Relaxed structures from a DFT study of C at the Σ13 (31-40)[0001] symmetric tilt grain boundary in hcp Ru

They can include metastable forms and reference structures, such as a clean host or a free molecule. Learned potentials proposed many of the starting structures, and made any amorphous part.

A slab (CRu143, net moment 0.3 μB), relaxed in r2SCAN with the first 24 atoms held:
144
Lattice="8.5247 0 0 4.2623 9.7498 0 0 0 35.93" pbc="T T F"
Ru 5.33 7.684 16.009
Ru 9.592 7.684 16.009
Ru 3.198 2.045 16.14
Ru 7.461 2.045 16.14
Ru 1.067 0.569 16.972
Ru 5.33 0.569 16.972
Ru 3.198 4.705 17.089
Ru 7.461 4.705 17.089
Ru 5.33 3.214 17.297
Ru 9.592 3.214 17.297
Ru 3.198 7.139 17.406
Ru 7.461 7.139 17.406
Ru 3.198 2.265 18.526
Ru 7.461 2.265 18.526
Ru 5.33 8.091 18.634
Ru 9.592 8.091 18.634
Ru 7.461 9.581 18.842
Ru 11.723 9.581 18.842
Ru 5.33 5.447 18.957
Ru 9.592 5.447 18.957
Ru 3.198 6.922 19.791
Ru 7.461 6.922 19.791
Ru 5.33 2.812 19.922
Ru 9.592 2.812 19.922
Ru 5.328 7.522 6.499
Ru 9.591 7.522 6.499
Ru 3.197 1.688 6.7
Ru 7.46 1.688 6.7
Ru 1.067 0.05 7.06
Ru 5.329 0.05 7.06
Ru 3.198 4.258 7.247
Ru 7.46 4.258 7.247
Ru 5.329 2.834 7.649
Ru 9.591 2.834 7.649
Ru 3.196 6.953 7.862
Ru 7.459 6.953 7.862
Ru 5.33 5.445 8.272
Ru 9.592 5.445 8.272
Ru 7.46 9.543 8.494
Ru 11.722 9.543 8.494
Ru 5.329 8.072 8.981
Ru 9.591 8.072 8.981
Ru 3.198 2.462 9.142
Ru 7.46 2.462 9.142
Ru 1.067 0.969 9.569
Ru 5.329 0.969 9.569
Ru 3.198 5.079 9.764
Ru 7.461 5.079 9.764
Ru 5.329 3.585 10.224
Ru 9.591 3.585 10.224
Ru 7.46 7.689 10.482
Ru 11.723 7.689 10.482
Ru 5.329 6.186 10.864
Ru 9.592 6.185 10.864
Ru 3.198 0.563 11.078
Ru 7.46 0.563 11.078
Ru 5.329 8.827 11.578
Ru 9.591 8.827 11.578
Ru 3.198 3.193 11.772
Ru 7.46 3.193 11.771
Ru 1.067 1.683 12.152
Ru 5.329 1.683 12.152
Ru 3.198 5.81 12.367
Ru 7.46 5.81 12.367
Ru 5.329 4.322 12.872
Ru 9.591 4.322 12.872
Ru 7.46 8.441 13.09
Ru 11.722 8.441 13.09
Ru 5.329 6.936 13.441
Ru 9.592 6.936 13.441
Ru 3.198 1.294 13.648
Ru 7.46 1.294 13.648
Ru 5.329 9.572 14.221
Ru 9.592 9.572 14.221
Ru 3.198 3.932 14.377
Ru 7.46 3.932 14.377
Ru 1.067 2.425 14.729
Ru 5.33 2.425 14.73
Ru 3.198 6.528 14.931
Ru 7.461 6.528 14.93
Ru 5.33 5.077 15.479
Ru 9.591 5.077 15.479
Ru 7.461 9.199 15.753
Ru 11.723 9.199 15.753
Ru 3.198 4.327 20.181
Ru 7.461 4.326 20.177
Ru 1.067 0.203 20.454
Ru 5.329 0.203 20.455
Ru 3.198 1.655 21.001
Ru 7.459 1.653 21
Ru 5.328 7.299 21.201
Ru 9.593 7.301 21.201
Ru 7.46 8.808 21.555
Ru 11.722 8.806 21.557
Ru 5.329 4.698 21.709
Ru 9.592 4.697 21.71
Ru 3.195 6.17 22.288
Ru 7.463 6.171 22.281
Ru 1.065 2.063 22.486
Ru 5.33 2.064 22.488
Ru 3.197 3.565 22.84
Ru 7.462 3.568 22.841
Ru 5.326 9.196 23.058
Ru 9.592 9.197 23.057
Ru 3.198 0.94 23.564
Ru 7.461 0.933 23.554
Ru 5.332 6.558 23.775
Ru 9.591 6.56 23.789
Ru 7.457 8.07 24.159
Ru 11.72 8.068 24.185
Ru 5.327 3.954 24.352
Ru 9.595 3.958 24.361
Ru 7.458 5.438 24.844
Ru 3.203 5.436 24.861
Ru 1.064 1.314 25.059
Ru 5.331 1.31 25.062
Ru 7.457 2.815 25.444
Ru 3.195 2.82 25.46
Ru 5.326 8.459 25.706
Ru 9.587 8.466 25.711
Ru 3.198 0.202 26.162
Ru 7.46 0.201 26.177
Ru 5.337 5.844 26.356
Ru 9.569 5.844 26.351
Ru 3.215 7.328 26.782
Ru 7.438 7.359 26.799
Ru 5.319 3.186 26.944
Ru 9.592 3.179 26.958
Ru 7.437 4.652 27.395
Ru 3.228 4.664 27.473
Ru 1.09 0.588 27.632
Ru 5.319 0.579 27.653
Ru 3.21 2.075 28.072
Ru 7.458 2.066 28.053
C 10.754 6.184 28.317
Ru 5.326 7.689 28.273
Ru 9.588 7.756 28.271
Ru 7.438 9.139 28.71
Ru 11.78 9.231 28.672
Ru 5.463 4.926 28.86
Ru 9.419 4.89 28.934
Ru 7.375 6.574 29.235
Ru 5.34 2.621 29.434
Ru 9.602 2.566 29.429

A slab (Ru143, net moment 0.2 μB), relaxed in r2SCAN with the first 24 atoms held:
143
Lattice="8.5247 0 0 4.2623 9.7498 0 0 0 35.93" pbc="T T F"
Ru 5.33 7.684 16.009
Ru 9.592 7.684 16.009
Ru 3.198 2.045 16.14
Ru 7.461 2.045 16.14
Ru 1.067 0.569 16.972
Ru 5.33 0.569 16.972
Ru 3.198 4.705 17.089
Ru 7.461 4.705 17.089
Ru 5.329 3.214 17.297
Ru 9.592 3.214 17.297
Ru 3.198 7.139 17.406
Ru 7.461 7.139 17.406
Ru 3.198 2.265 18.526
Ru 7.461 2.265 18.526
Ru 5.33 8.091 18.634
Ru 9.592 8.091 18.634
Ru 7.461 9.581 18.842
Ru 11.723 9.581 18.842
Ru 5.33 5.447 18.957
Ru 9.592 5.447 18.957
Ru 3.198 6.922 19.791
Ru 7.461 6.922 19.791
Ru 5.329 2.812 19.922
Ru 9.592 2.812 19.922
Ru 5.328 7.522 6.499
Ru 9.591 7.522 6.499
Ru 3.197 1.688 6.7
Ru 7.46 1.688 6.7
Ru 1.067 0.051 7.06
Ru 5.329 0.051 7.06
Ru 3.198 4.259 7.247
Ru 7.46 4.258 7.247
Ru 5.329 2.835 7.649
Ru 9.591 2.835 7.649
Ru 3.196 6.953 7.862
Ru 7.459 6.953 7.862
Ru 5.329 5.445 8.273
Ru 9.592 5.445 8.273
Ru 7.46 9.543 8.494
Ru 11.722 9.543 8.494
Ru 5.329 8.072 8.981
Ru 9.591 8.072 8.981
Ru 3.198 2.462 9.142
Ru 7.46 2.462 9.142
Ru 1.067 0.969 9.569
Ru 5.329 0.969 9.569
Ru 3.198 5.079 9.764
Ru 7.461 5.079 9.764
Ru 5.329 3.585 10.224
Ru 9.591 3.585 10.224
Ru 7.46 7.689 10.482
Ru 11.723 7.689 10.482
Ru 5.329 6.186 10.864
Ru 9.592 6.186 10.864
Ru 3.198 0.563 11.078
Ru 7.46 0.563 11.078
Ru 5.329 8.827 11.578
Ru 9.591 8.827 11.578
Ru 3.198 3.193 11.772
Ru 7.46 3.193 11.772
Ru 1.067 1.683 12.152
Ru 5.329 1.683 12.152
Ru 3.198 5.81 12.367
Ru 7.46 5.81 12.367
Ru 5.329 4.322 12.872
Ru 9.591 4.323 12.872
Ru 7.46 8.441 13.09
Ru 11.722 8.441 13.09
Ru 5.329 6.936 13.441
Ru 9.592 6.936 13.441
Ru 3.198 1.294 13.648
Ru 7.46 1.294 13.648
Ru 5.329 9.572 14.222
Ru 9.591 9.572 14.222
Ru 3.198 3.932 14.377
Ru 7.46 3.932 14.377
Ru 1.067 2.425 14.73
Ru 5.33 2.425 14.73
Ru 3.198 6.528 14.931
Ru 7.46 6.528 14.931
Ru 5.329 5.077 15.479
Ru 9.592 5.077 15.479
Ru 7.46 9.199 15.752
Ru 11.723 9.199 15.753
Ru 3.198 4.327 20.182
Ru 7.46 4.327 20.178
Ru 1.067 0.204 20.454
Ru 5.33 0.204 20.454
Ru 3.198 1.657 21.001
Ru 7.46 1.654 21.002
Ru 5.329 7.303 21.202
Ru 9.592 7.302 21.201
Ru 7.46 8.81 21.554
Ru 11.723 8.808 21.556
Ru 5.328 4.699 21.712
Ru 9.592 4.699 21.712
Ru 3.198 6.173 22.282
Ru 7.46 6.17 22.28
Ru 1.067 2.063 22.49
Ru 5.329 2.064 22.49
Ru 3.198 3.566 22.841
Ru 7.46 3.567 22.84
Ru 5.326 9.197 23.061
Ru 9.594 9.196 23.061
Ru 3.198 0.938 23.561
Ru 7.46 0.934 23.558
Ru 5.333 6.559 23.773
Ru 9.588 6.559 23.773
Ru 7.46 8.072 24.163
Ru 11.722 8.065 24.186
Ru 5.331 3.952 24.353
Ru 9.589 3.952 24.353
Ru 7.46 5.439 24.846
Ru 3.198 5.441 24.855
Ru 1.069 1.314 25.061
Ru 5.328 1.314 25.062
Ru 7.46 2.812 25.447
Ru 3.198 2.829 25.475
Ru 5.325 8.462 25.717
Ru 9.595 8.461 25.716
Ru 3.198 0.201 26.162
Ru 7.46 0.214 26.178
Ru 5.324 5.852 26.351
Ru 9.596 5.851 26.352
Ru 3.198 7.316 26.783
Ru 7.46 7.348 26.797
Ru 5.325 3.185 26.955
Ru 9.594 3.185 26.955
Ru 3.198 4.69 27.416
Ru 7.459 4.664 27.422
Ru 1.082 0.58 27.651
Ru 5.315 0.581 27.651
Ru 3.197 2.08 28.083
Ru 7.46 2.068 28.071
Ru 5.32 7.66 28.265
Ru 9.6 7.658 28.266
Ru 11.722 9.142 28.641
Ru 7.462 9.141 28.679
Ru 5.414 4.963 28.826
Ru 9.506 4.965 28.826
Ru 7.458 6.569 29.225
Ru 5.323 2.657 29.43
Ru 9.597 2.656 29.429
